Relaxed structures from a DFT study of an O vacancy near the interface of amorphous ZrO2 on amorphous SiO2

They can include metastable forms and reference structures, such as a clean host or a free molecule. Learned potentials proposed many of the starting structures, and made any amorphous part.

A reaction's end (HO149Si35Zr40, charge +1), relaxed in r2SCAN:
225
Lattice="11 0 0 0 11 0 0 0 24.5741" pbc="T T T"
O 7.008 3.699 0.072
Zr 8.029 7.369 0.09
Si 7.984 2.393 0.181
Zr 3.259 10.781 0.237
O 0.734 8.697 0.488
O 1.185 3.3 0.555
O 7.034 1.273 0.943
Zr 4.314 7.593 0.904
O 9.294 2.828 1.073
Zr 10.598 4.678 1.167
O 6.23 8.011 1.221
O 1.572 0.294 1.297
Zr 10.764 10.342 1.278
O 9.028 8.741 1.385
O 8.696 5.887 1.502
Zr 7.253 10.097 1.483
O 3.961 0.881 1.887
O 9.043 0.161 2.027
O 3.329 9.243 1.958
Zr 2.235 2.163 2.084
O 0.621 5.952 2.323
O 4.191 3.365 2.503
O 3.448 6.689 2.515
Zr 5.68 1.958 2.704
O 0.228 1.637 3.001
O 7.385 3.039 3.013
O 0.201 9.15 2.984
O 5.829 10.785 2.954
Zr 9.264 1.939 3.132
O 9.812 4.181 3.247
Zr 7.851 5.032 3.204
Zr 1.682 7.707 3.257
O 7.52 9.101 3.304
O 1.7 3.631 3.444
Zr 9.343 8.276 3.417
Zr 3.719 10.478 3.545
Zr 3.912 5.028 3.705
O 5.92 5.468 3.718
O 2.589 1.072 3.989
O 8.178 0.614 4.402
Zr 0.361 5.07 4.385
O 8.341 6.65 4.378
O 10.928 7.175 4.492
O 2.716 8.814 4.598
O 5.38 1.684 4.662
O 2.188 6.038 4.677
Zr 6.717 10.077 4.883
Zr 1.134 2.059 5.027
O 9.98 2.377 5.241
O 9.211 9.116 5.341
O 4.709 10.18 5.278
O 3.874 3.867 5.424
O 7.598 4.405 5.537
O 6.166 8.156 5.542
O 0.283 0.204 5.622
O 4.436 6.314 5.688
Zr 6.515 6.184 5.807
O 1.246 3.913 5.888
Zr 9.22 0.39 6.115
O 10.16 5.347 6.101
Zr 4.148 8.387 6.231
Zr 9.831 7.368 6.311
Zr 4.461 2.132 6.37
O 2.406 1.589 6.726
Zr 9.056 3.66 6.65
Zr 2.772 5.181 6.679
O 7.322 10.645 6.772
O 8.07 6.782 7.163
O 0.494 8.157 7.199
Zr 0.948 10.212 7.184
O 8.412 1.841 7.263
O 2.817 9.601 7.477
O 4.868 0.527 7.644
O 5.931 2.815 7.664
O 3.338 6.925 7.777
O 9.935 10.384 7.82
O 1.223 5.602 8.047
O 5.144 8.812 7.985
O 3.409 3.74 8.079
O 0.085 3.038 8.162
O 5.864 5.776 8.16
Zr 6.797 0.918 8.306
O 8.841 4.239 8.618
Zr 1.888 2.261 8.671
O 1.079 0.385 8.822
Zr 1.661 7.501 8.862
Zr 7.829 6.048 9.087
Zr 4.005 10.381 9.124
Zr 5.161 3.903 9.316
Zr 10.886 4.653 9.345
Zr 4.943 7.406 9.343
O 9.857 6.543 9.354
O 3.448 1.375 9.671
O 6.076 10.466 9.732
O 8.446 1.084 9.753
O 3.212 8.491 9.812
O 0.442 8.944 9.822
Zr 10.19 10.756 9.825
O 6.953 7.649 9.872
O 5.981 2.23 10.244
O 6.884 4.626 10.31
O 1.374 3.547 10.487
O 4.133 5.707 10.493
O 1.187 6.235 10.555
Zr 8.037 2.909 10.664
O 9.108 9.282 10.836
O 9.843 3.81 11.05
Zr 10.43 7.626 11.064
Zr 7.077 9.382 11.137
O 10.908 0.971 11.189
H 4.719 5.755 11.275
O 5.138 8.356 11.413
O 3.886 10.639 11.423
Zr 4.244 1.756 11.588
Zr 2.421 4.991 11.809
O 8.862 6.631 11.946
Zr 0.169 2.635 12.11
Si 4.183 9.32 12.325
O 7.322 10.903 12.336
O 2.419 2.125 12.547
O 8.053 2.388 12.559
O 0.449 7.488 12.736
O 5.549 1.726 13.056
O 7.234 8.202 13.127
O 2.908 8.688 13.099
Si 7.092 1.236 13.21
O 0.946 4.392 13.291
O 3.503 5.834 13.266
Si 8.343 7.013 13.408
O 5.185 9.747 13.568
Si 1.906 1.499 14.006
O 0.34 1.852 13.955
O 2.155 10.928 14.043
O 7.665 5.808 14.238
Si 0.066 7.54 14.294
O 9.455 7.733 14.349
Si 6.156 8.684 14.301
Si 2.295 9.388 14.445
O 9.643 4.214 14.623
Si 4.351 6.035 14.633
O 5.36 7.321 14.596
O 7.485 0.947 14.747
Si 0.229 4.612 14.783
O 5.097 4.609 14.858
O 0.875 8.786 14.913
O 2.799 2.214 15.119
O 0.447 6.186 15.077
Si 8.336 4.845 15.37
O 7.059 9.404 15.431
O 3.304 9.24 15.694
Si 7.681 10.859 15.909
O 7.236 3.815 15.982
O 3.545 6.299 16.029
O 0.71 3.855 16.118
Si 5.62 3.872 16.211
O 9.229 10.883 16.41
O 4.989 2.398 16.455
Si 3.437 1.969 16.585
O 8.879 5.746 16.596
O 3.173 0.46 17.047
O 0.348 1.369 17.062
O 6.842 0.265 17.222
Si 3.381 9.881 17.172
Si 0.942 2.87 17.382
O 5.053 4.724 17.486
Si 4.311 6.177 17.467
Si 10.028 0.598 17.636
O 2.547 2.85 17.613
O 5.56 7.192 17.645
O 4.833 9.688 17.782
Si 8.962 5.749 18.203
O 2.39 9.098 18.175
Si 6.181 10.318 18.333
O 9.172 1.737 18.437
O 3.248 6.562 18.622
O 10.322 6.478 18.662
O 7.085 9.03 18.717
O 0.231 3.348 18.759
O 8.79 4.261 18.779
O 10.356 10.494 18.775
O 7.782 6.553 18.881
Si 6.535 7.516 18.896
Si 9.709 3.041 19.247
Si 2.632 7.928 19.28
O 5.929 0.191 19.653
O 1.244 7.587 19.953
Si 10.707 7.191 20.058
O 5.847 7.23 20.329
Si 9.858 10.151 20.283
O 9.874 8.542 20.41
O 3.6 8.474 20.479
O 8.375 10.703 20.623
Si 6.964 0.453 20.854
O 9.606 2.87 20.865
O 7.156 2.04 20.979
O 10.484 6.13 21.275
Si 4.661 7.605 21.348
O 10.865 10.89 21.33
Si 8.289 2.83 21.812
O 3.883 6.299 21.907
O 7.726 4.299 22.175
O 6.253 10.934 22.204
O 5.344 8.472 22.557
Si 0.383 0.341 22.784
O 0.954 1.876 22.784
Si 10.654 6.59 22.821
O 1.03 7.508 22.77
O 5.14 4.226 22.882
O 2.537 4.123 22.957
Si 3.817 5.151 23.065
O 1.676 10.291 23.124
O 8.498 2.052 23.24
Si 6.086 9.739 23.243
Si 6.636 4.618 23.341
O 9.408 7.481 23.284
Si 1.926 2.815 23.703
Si 1.562 8.687 23.701
O 6.743 6.152 23.756
O 10.749 5.38 23.906
O 10.383 0.048 23.994
O 7.483 9.376 23.985
O 3.144 8.648 24.071
O 3.062 1.817 24.309
O 3.861 5.921 24.484
O 5.24 10.272 24.544

A reaction's end (HO149Si35Zr40, charge +1), relaxed in r2SCAN:
225
Lattice="11 0 0 0 11 0 0 0 24.5741" pbc="T T T"
O 7.042 3.689 0.087
Zr 8.039 7.357 0.071
Si 7.988 2.361 0.191
Zr 3.271 10.774 0.248
O 0.734 8.691 0.48
O 1.202 3.281 0.558
Zr 4.313 7.582 0.903
O 7.031 1.25 0.954
O 9.308 2.79 1.07
Zr 10.608 4.663 1.159
O 6.233 7.99 1.209
O 1.573 0.29 1.292
Zr 10.77 10.337 1.284
O 8.703 5.84 1.442
O 9.018 8.718 1.387
Zr 7.244 10.082 1.479
O 3.957 0.871 1.902
O 9.037 0.132 2.033
O 3.335 9.237 1.961
Zr 2.228 2.15 2.103
O 0.602 5.95 2.323
O 4.178 3.351 2.514
O 3.434 6.676 2.5
Zr 5.67 1.951 2.753
O 0.218 1.599 3.011
O 7.382 3.029 3.014
O 0.207 9.147 2.981
O 5.817 10.78 2.972
Zr 9.257 1.924 3.129
O 9.803 4.168 3.234
Zr 7.854 5.027 3.155
Zr 1.687 7.705 3.262
O 7.505 9.1 3.302
O 1.66 3.616 3.44
Zr 9.338 8.291 3.428
Zr 3.711 10.466 3.565
Zr 3.915 5.026 3.703
O 5.924 5.449 3.705
O 2.585 1.068 4.013
O 8.338 6.642 4.306
O 8.161 0.615 4.402
Zr 0.341 5.068 4.378
O 10.931 7.192 4.503
O 2.745 8.791 4.596
O 5.356 1.704 4.706
O 2.172 6.031 4.663
Zr 6.708 10.075 4.885
Zr 1.122 2.051 5.046
O 9.974 2.379 5.239
O 4.702 10.195 5.301
O 3.829 3.855 5.397
O 9.189 9.129 5.352
O 6.152 8.163 5.549
O 7.609 4.414 5.564
O 0.264 0.199 5.652
O 4.431 6.308 5.652
Zr 6.513 6.178 5.78
O 1.224 3.916 5.886
Zr 9.213 0.39 6.116
O 10.15 5.372 6.098
Zr 9.886 7.41 6.324
Zr 4.162 8.392 6.259
Zr 4.397 2.146 6.416
Zr 9.083 3.669 6.652
Zr 2.75 5.214 6.652
O 2.326 1.528 6.789
O 7.322 10.63 6.783
O 8.077 6.841 7.1
O 8.364 1.868 7.214
O 0.464 8.326 7.198
Zr 0.959 10.41 7.323
O 4.852 0.512 7.645
O 2.769 9.616 7.573
O 5.896 2.812 7.695
O 3.312 6.992 7.701
O 9.937 10.563 7.905
O 3.411 3.723 7.99
O 1.19 5.712 7.988
O 5.125 8.815 8.043
O 5.867 5.82 8.082
O 0.08 3.113 8.168
Zr 6.784 0.921 8.261
O 8.799 4.236 8.655
Zr 1.894 2.375 8.784
Zr 1.665 7.617 8.79
O 1.041 0.533 9.029
Zr 7.825 6.132 9.001
Zr 4.025 10.374 9.163
Zr 5.117 4.012 9.296
O 9.825 6.614 9.301
Zr 10.918 4.735 9.354
Zr 4.906 7.37 9.414
O 8.412 1.215 9.712
O 3.503 1.399 9.693
O 0.451 9.072 9.803
O 6.089 10.536 9.774
O 6.955 7.674 9.881
O 3.214 8.496 9.859
Zr 10.181 10.915 9.929
O 3.962 5.665 10.156
O 5.973 2.361 10.325
O 1.513 3.754 10.312
O 6.856 4.737 10.252
Zr 8.049 3.079 10.466
O 1.125 6.381 10.502
O 9.098 9.348 10.792
Zr 10.46 7.718 11.013
O 9.834 3.895 11.057
Zr 7.081 9.388 11.133
O 10.652 1.166 11.417
O 5.155 8.387 11.422
Zr 2.624 5.134 11.515
O 3.875 10.665 11.504
Zr 4.378 1.784 11.554
O 8.974 6.66 11.993
O 7.426 10.932 12.313
Si 4.22 9.335 12.368
O 8.187 2.411 12.534
Zr 10.295 2.622 12.64
O 2.484 2.042 12.748
O 0.435 7.756 12.725
H 2.09 2.944 12.85
O 5.666 1.772 13.07
O 7.282 8.185 13.141
Si 7.179 1.244 13.191
O 0.902 4.095 13.231
O 3.47 5.837 13.213
O 3.032 8.605 13.194
Si 8.414 7.025 13.437
O 5.275 9.772 13.567
O 1.827 10.717 13.762
Si 1.768 1.265 14.08
O 0.25 1.727 14.164
O 7.763 5.789 14.261
Si 0.094 7.532 14.273
Si 6.21 8.685 14.311
O 9.492 7.734 14.431
Si 2.275 9.335 14.442
O 9.654 4.038 14.487
Si 4.335 6.053 14.562
O 5.38 7.333 14.606
O 7.64 0.959 14.719
Si 0.273 4.502 14.703
O 5.086 4.622 14.789
O 0.452 6.075 14.851
O 1.005 8.582 15.081
O 2.722 1.734 15.264
Si 8.386 4.735 15.325
O 7.147 9.419 15.415
O 3.28 9.623 15.653
O 7.218 3.775 15.915
Si 7.81 10.857 15.888
O 3.503 6.307 15.954
O 0.699 3.83 16.091
Si 5.593 3.87 16.135
O 4.949 2.4 16.395
O 9.367 10.889 16.37
O 9.138 5.444 16.557
Si 3.437 1.903 16.702
O 0.43 1.371 17.134
O 7.039 0.265 17.243
Si 3.46 9.957 17.217
Si 0.96 2.903 17.395
O 5.058 4.748 17.401
Si 4.2 6.137 17.422
O 3.247 0.526 17.502
O 4.996 9.747 17.528
O 2.569 2.96 17.57
Si 10.086 0.603 17.651
O 5.305 7.267 17.745
O 2.548 8.992 18.116
Si 8.968 5.681 18.15
Si 6.271 10.307 18.28
O 9.218 1.763 18.411
O 7.628 6.469 18.414
O 3.072 6.377 18.56
O 0.227 3.411 18.749
O 10.227 6.529 18.675
O 7.076 8.969 18.72
Si 6.481 7.465 18.834
O 10.364 10.489 18.79
O 8.775 4.283 18.916
Si 2.65 7.814 19.228
Si 9.724 3.045 19.277
O 5.944 0.163 19.598
O 1.224 7.649 19.899
Si 10.698 7.21 20.06
O 5.992 7.106 20.339
Si 9.857 10.152 20.299
O 3.702 8.308 20.371
O 9.857 8.545 20.441
O 8.369 10.701 20.602
Si 6.949 0.435 20.827
O 9.625 2.803 20.884
O 7.15 2.021 20.965
O 10.522 6.128 21.262
Si 4.755 7.503 21.311
O 10.862 10.891 21.34
Si 8.291 2.785 21.817
O 3.951 6.222 21.884
O 7.749 4.262 22.177
O 6.231 10.901 22.166
O 5.367 8.435 22.509
Si 0.39 0.334 22.793
O 0.962 1.868 22.788
Si 10.688 6.572 22.817
O 1.055 7.502 22.759
O 5.168 4.169 22.912
O 2.561 4.098 22.957
Si 3.852 5.107 23.071
O 1.683 10.284 23.121
O 8.477 2.004 23.243
Si 6.088 9.708 23.216
Si 6.664 4.589 23.348
O 9.434 7.452 23.28
Si 1.943 2.796 23.708
O 6.761 6.133 23.727
Si 1.572 8.682 23.7
O 10.793 5.357 23.892
O 10.386 0.041 23.998
O 7.487 9.358 23.962
O 3.152 8.639 24.069
O 3.08 1.793 24.297
O 3.885 5.909 24.472
O 5.245 10.241 24.52

A reaction's end (HO149Si35Zr40, charge +1), relaxed in r2SCAN:
225
Lattice="11 0 0 0 11 0 0 0 24.5741" pbc="T T T"
O 7.008 3.649 0.122
Zr 8.052 7.323 0.13
Si 7.985 2.338 0.209
Zr 3.3 10.75 0.194
O 0.748 8.694 0.528
O 1.23 3.242 0.556
O 7.023 1.212 0.943
Zr 4.336 7.571 0.876
O 9.304 2.754 1.094
O 1.62 0.256 1.25
Zr 10.615 4.597 1.151
O 6.254 7.986 1.259
O 9.026 8.675 1.432
Zr 10.795 10.357 1.367
O 8.732 5.798 1.49
Zr 7.243 10.025 1.503
O 3.981 0.832 1.868
O 3.361 9.195 1.917
O 9.002 0.089 2.049
Zr 2.242 2.078 2.083
O 0.654 5.828 2.314
O 4.17 3.319 2.516
O 3.462 6.643 2.472
Zr 5.67 1.902 2.702
O 0.178 1.378 2.98
O 7.377 2.982 3.01
O 0.221 9.095 3.022
O 5.823 10.73 2.956
Zr 9.25 1.85 3.158
Zr 7.893 4.958 3.194
Zr 1.68 7.612 3.247
O 9.816 4.087 3.256
O 7.534 9.075 3.369
O 1.574 3.44 3.45
Zr 9.354 8.249 3.462
Zr 3.718 10.383 3.531
Zr 3.985 5.02 3.677
O 5.964 5.463 3.685
O 2.565 0.958 3.945
O 8.197 0.549 4.45
Zr 0.386 4.928 4.385
O 8.355 6.601 4.373
O 10.934 7.055 4.47
O 2.206 5.918 4.63
O 2.765 8.688 4.554
O 5.425 1.628 4.667
Zr 6.682 10.075 4.908
Zr 1.142 1.9 5.05
O 10.014 2.282 5.244
O 4.676 10.144 5.289
O 3.946 3.847 5.373
O 9.312 9.051 5.41
O 7.614 4.35 5.523
O 4.451 6.295 5.645
O 6.167 8.145 5.586
Zr 6.521 6.166 5.753
O 0.34 0.096 5.884
O 1.307 3.787 5.894
O 10.201 5.219 6.126
Zr 9.261 0.271 6.157
Zr 9.871 7.238 6.303
Zr 4.149 8.355 6.277
Zr 4.538 2.145 6.385
Zr 9.042 3.563 6.646
Zr 2.801 5.131 6.631
O 2.508 1.547 6.652
O 7.331 10.565 6.787
O 8.067 6.719 7.107
O 8.42 1.759 7.239
O 0.513 7.954 7.234
O 2.792 9.663 7.498
Zr 0.82 9.985 7.487
O 4.915 0.481 7.631
O 5.991 2.788 7.693
O 3.26 6.922 7.677
O 3.475 3.654 7.962
O 9.822 10.414 8.011
O 1.29 5.402 8.107
O 5.827 5.769 8.142
O 5.099 8.718 8.083
O 0.017 2.948 8.168
Zr 6.814 0.873 8.289
Zr 1.907 2.205 8.482
O 8.761 4.142 8.662
O 1.021 0.409 8.978
Zr 7.782 6.054 9.017
Zr 1.698 7.287 8.964
Zr 4.029 10.307 9.094
Zr 5.074 3.954 9.334
Zr 10.841 4.598 9.345
O 9.813 6.484 9.279
Zr 4.874 7.261 9.485
O 3.446 1.367 9.599
O 0.48 8.879 9.673
O 8.449 1.188 9.757
O 3.19 8.402 9.845
O 6.133 10.468 9.754
O 6.969 7.613 9.908
Zr 10.161 10.986 9.972
O 3.844 5.562 10.203
O 5.995 2.278 10.268
O 6.829 4.693 10.307
O 1.433 3.402 10.354
Zr 8.011 3.043 10.516
O 1.047 6.112 10.6
H 1.038 2.619 10.81
O 9.155 9.359 10.822
Zr 10.418 7.641 10.981
O 9.808 3.893 11.082
Zr 7.107 9.351 11.12
O 10.743 1.348 11.359
O 5.151 8.342 11.415
O 3.889 10.618 11.362
Zr 4.333 1.725 11.503
Zr 2.641 4.725 11.726
O 8.926 6.681 12.03
Si 4.196 9.327 12.296
O 7.423 10.918 12.299
O 2.689 2.428 12.564
O 8.175 2.399 12.573
Zr 10.276 2.718 12.746
O 0.403 7.816 12.65
O 5.634 1.748 13.019
O 2.939 8.716 13.108
Si 7.14 1.222 13.179
O 0.767 4.277 13.247
O 3.475 5.747 13.225
O 7.243 8.232 13.157
Si 8.397 7.104 13.473
O 5.219 9.791 13.515
O 2.374 0.076 13.864
Si 2.045 1.66 13.892
O 0.448 1.768 14.007
Si 0.089 7.739 14.216
Si 6.135 8.715 14.299
O 7.752 5.903 14.353
O 9.481 7.889 14.396
Si 2.35 9.549 14.387
O 9.627 4.144 14.537
Si 4.316 6.046 14.574
O 5.311 7.355 14.559
O 7.571 0.963 14.718
Si 0.237 4.718 14.73
O 5.119 4.656 14.851
O 0.448 6.303 14.885
O 0.916 8.966 14.866
O 2.8 2.345 15.127
Si 8.365 4.824 15.395
O 7.021 9.45 15.445
O 3.32 9.397 15.668
O 3.454 6.308 15.941
Si 7.69 10.891 15.918
O 7.22 3.858 16.015
O 0.674 4.01 16.102
Si 5.592 3.946 16.23
O 9.232 10.935 16.444
O 4.937 2.489 16.535
Si 3.367 2.076 16.611
O 9.16 5.518 16.602
O 3.02 0.575 17.06
O 0.273 1.522 17.069
O 6.864 0.349 17.22
Si 3.33 10.004 17.164
Si 0.872 3.02 17.376
Si 4.164 6.243 17.408
O 5.041 4.866 17.462
O 2.475 2.987 17.618
O 5.267 7.404 17.643
Si 9.988 0.712 17.667
O 4.783 9.924 17.769
O 2.39 9.127 18.138
Si 8.931 5.786 18.181
O 7.605 6.626 18.342
Si 6.154 10.444 18.341
O 9.11 1.864 18.434
O 3.041 6.523 18.539
O 0.128 3.523 18.728
O 10.199 6.611 18.707
O 6.981 9.099 18.717
Si 6.421 7.58 18.767
O 10.346 10.628 18.819
O 8.685 4.404 18.97
Si 2.587 7.938 19.234
Si 9.64 3.151 19.285
O 5.921 0.315 19.662
O 1.192 7.716 19.954
Si 10.665 7.281 20.094
O 5.915 7.149 20.247
Si 9.833 10.231 20.312
O 3.655 8.392 20.382
O 9.816 8.621 20.44
O 8.349 10.788 20.61
Si 6.94 0.517 20.885
O 9.598 2.888 20.892
O 7.124 2.101 21.056
O 10.486 6.172 21.27
Si 4.717 7.537 21.272
O 10.826 10.92 21.388
O 3.941 6.237 21.846
Si 8.298 2.852 21.866
O 6.252 10.914 22.211
O 7.768 4.324 22.265
O 5.388 8.43 22.472
Si 0.373 0.329 22.842
O 0.955 1.857 22.805
Si 10.673 6.548 22.84
O 1.037 7.475 22.808
O 2.558 4.089 22.933
O 5.161 4.188 22.908
Si 3.836 5.121 23.039
O 1.662 10.264 23.13
Si 6.12 9.679 23.214
O 8.511 2.03 23.264
O 9.419 7.415 23.319
Si 6.639 4.594 23.409
Si 1.965 2.78 23.694
Si 1.558 8.668 23.732
O 6.702 6.125 23.847
O 10.777 5.305 23.884
O 3.154 8.625 24.04
O 7.506 9.311 23.97
O 10.395 0.039 24.07
O 3.114 1.771 24.251
O 3.842 5.917 24.439
O 5.263 10.176 24.525

A reaction's end (HO149Si35Zr40, charge +1), relaxed in r2SCAN:
225
Lattice="11 0 0 0 11 0 0 0 24.5741" pbc="T T T"
O 7.044 3.71 0.093
Zr 8.047 7.373 0.094
Si 8.008 2.394 0.196
Zr 3.282 10.77 0.249
O 0.762 8.698 0.497
O 1.217 3.301 0.56
O 7.05 1.27 0.942
Zr 4.333 7.584 0.917
O 9.317 2.825 1.092
Zr 10.626 4.669 1.169
O 6.247 8.007 1.233
O 1.59 0.292 1.299
Zr 10.783 10.345 1.289
O 9.041 8.746 1.385
O 8.723 5.888 1.501
Zr 7.261 10.093 1.482
O 3.978 0.87 1.898
O 9.053 0.155 2.031
O 3.346 9.237 1.965
Zr 2.254 2.154 2.09
O 0.641 5.939 2.329
O 4.196 3.355 2.51
O 3.453 6.683 2.52
Zr 5.688 1.95 2.724
O 0.234 1.62 3.001
O 7.396 3.033 3.012
O 0.211 9.146 2.99
O 5.839 10.78 2.963
Zr 9.273 1.93 3.137
Zr 7.868 5.021 3.184
O 9.823 4.178 3.254
Zr 1.691 7.701 3.266
O 7.527 9.097 3.303
Zr 9.349 8.274 3.412
O 1.698 3.616 3.453
Zr 3.728 10.466 3.56
Zr 3.923 5.023 3.708
O 5.934 5.463 3.695
O 2.591 1.059 3.986
O 8.176 0.611 4.404
Zr 0.37 5.061 4.392
O 8.34 6.643 4.375
O 10.926 7.163 4.487
O 2.724 8.802 4.608
O 5.38 1.687 4.678
O 2.196 6.026 4.687
Zr 6.72 10.072 4.888
Zr 1.136 2.045 5.024
O 9.985 2.369 5.245
O 9.208 9.111 5.335
O 4.715 10.175 5.292
O 3.873 3.856 5.413
O 7.603 4.392 5.528
O 0.278 0.19 5.618
O 6.175 8.155 5.551
O 4.464 6.287 5.682
Zr 6.526 6.176 5.764
O 1.246 3.902 5.902
Zr 9.216 0.388 6.117
O 10.167 5.342 6.112
Zr 9.813 7.357 6.3
Zr 4.166 8.365 6.256
Zr 4.454 2.138 6.393
Zr 9.053 3.652 6.65
O 2.406 1.566 6.707
Zr 2.774 5.162 6.681
O 7.313 10.647 6.779
O 8.05 6.774 7.155
O 0.481 8.121 7.189
Zr 0.932 10.174 7.169
O 8.406 1.837 7.264
O 2.818 9.616 7.48
O 4.869 0.519 7.659
O 5.936 2.829 7.688
O 3.26 6.965 7.679
O 9.915 10.366 7.805
O 3.428 3.659 8.032
O 1.247 5.552 8.111
O 5.118 8.731 8.05
O 0.07 3.018 8.181
O 5.844 5.712 8.18
Zr 6.794 0.92 8.316
Zr 1.873 2.229 8.641
O 8.839 4.239 8.61
O 1.049 0.373 8.781
Zr 1.641 7.474 8.855
Zr 7.82 6.046 9.073
Zr 4.013 10.32 9.104
Zr 5.159 3.958 9.304
Zr 10.861 4.638 9.357
O 9.836 6.528 9.364
Zr 4.878 7.305 9.458
O 3.413 1.33 9.687
O 8.421 1.1 9.761
O 3.177 8.444 9.832
O 0.419 8.948 9.782
O 6.066 10.461 9.759
Zr 10.176 10.761 9.805
O 6.919 7.598 9.92
O 3.903 5.599 10.17
O 5.931 2.25 10.262
O 6.895 4.616 10.305
O 1.462 3.577 10.461
O 1.122 6.287 10.619
Zr 8.025 2.904 10.697
O 9.069 9.283 10.794
O 9.869 3.758 11.044
O 10.923 0.983 11.136
Zr 10.41 7.663 11.071
H 3.985 3.589 11.174
Zr 7.056 9.348 11.152
O 5.109 8.297 11.449
O 3.873 10.562 11.454
Zr 4.248 1.607 11.581
Zr 2.528 5.123 11.633
O 8.921 6.636 12.036
Zr 0.269 2.641 12.075
O 7.349 10.881 12.336
Si 4.179 9.26 12.377
O 2.445 1.995 12.52
O 7.958 2.403 12.583
O 0.398 7.758 12.751
O 5.506 1.609 13.077
Si 7.072 1.194 13.224
O 1.013 4.388 13.191
O 3.509 5.872 13.184
O 7.251 8.2 13.167
O 2.926 8.643 13.187
Si 8.377 7.036 13.484
O 5.207 9.727 13.577
O 0.361 1.846 13.915
Si 1.916 1.454 14.001
O 2.13 10.884 14.096
O 7.702 5.841 14.33
Si 0.066 7.605 14.316
Si 6.162 8.667 14.336
O 9.458 7.782 14.444
O 9.661 4.178 14.463
Si 2.324 9.361 14.53
Si 4.333 6.028 14.571
O 5.358 7.304 14.605
Si 0.249 4.602 14.656
O 7.478 0.916 14.758
O 5.078 4.599 14.794
O 0.453 6.177 14.935
O 2.807 2.211 15.087
O 0.932 8.744 15.054
Si 8.401 4.763 15.332
O 7.04 9.391 15.484
O 3.381 9.273 15.744
O 7.23 3.796 15.934
O 3.471 6.277 15.937
Si 7.671 10.852 15.941
O 0.706 3.867 16.014
Si 5.613 3.901 16.166
O 9.218 10.897 16.442
O 4.955 2.446 16.476
Si 3.4 2.006 16.579
O 9.112 5.478 16.59
O 3.081 0.506 17.051
O 0.307 1.429 17.055
O 6.841 0.294 17.247
Si 3.358 9.938 17.219
Si 0.897 2.941 17.324
O 5.08 4.825 17.407
Si 4.203 6.205 17.395
O 2.501 2.918 17.575
O 5.31 7.36 17.642
Si 10.004 0.652 17.654
O 4.774 9.854 17.906
Si 8.926 5.727 18.168
O 2.365 9.088 18.164
O 9.147 1.806 18.44
O 7.611 6.559 18.421
Si 6.173 10.392 18.39
O 3.092 6.487 18.539
O 0.161 3.471 18.672
O 10.194 6.558 18.699
O 7.021 9.055 18.741
Si 6.438 7.542 18.791
O 10.351 10.561 18.801
O 8.711 4.339 18.954
Si 2.593 7.885 19.238
Si 9.685 3.104 19.263
O 5.97 0.281 19.702
O 1.205 7.611 19.947
Si 10.666 7.231 20.079
O 5.901 7.147 20.272
Si 9.871 10.198 20.309
O 3.633 8.381 20.395
O 9.855 8.59 20.445
O 8.399 10.76 20.663
Si 6.997 0.519 20.906
O 9.666 2.875 20.881
O 7.195 2.105 21.026
O 10.474 6.154 21.287
Si 4.713 7.565 21.29
O 10.904 10.908 21.344
Si 8.356 2.866 21.843
O 3.942 6.28 21.904
O 7.807 4.337 22.22
O 6.285 10.987 22.25
O 5.381 8.502 22.459
Si 0.418 0.344 22.8
O 0.993 1.877 22.798
Si 10.68 6.589 22.834
O 1.06 7.499 22.779
O 5.192 4.214 22.886
O 2.586 4.115 22.962
Si 3.869 5.14 23.068
O 1.708 10.286 23.136
Si 6.104 9.738 23.223
O 8.55 2.069 23.262
O 9.444 7.485 23.312
Si 6.679 4.627 23.358
Si 1.967 2.814 23.713
Si 1.591 8.679 23.71
O 6.75 6.166 23.764
O 10.777 5.369 23.906
O 10.411 0.049 24.003
O 7.493 9.361 23.975
O 3.174 8.632 24.073
O 3.095 1.811 24.324
O 3.901 5.911 24.487
O 5.253 10.24 24.537
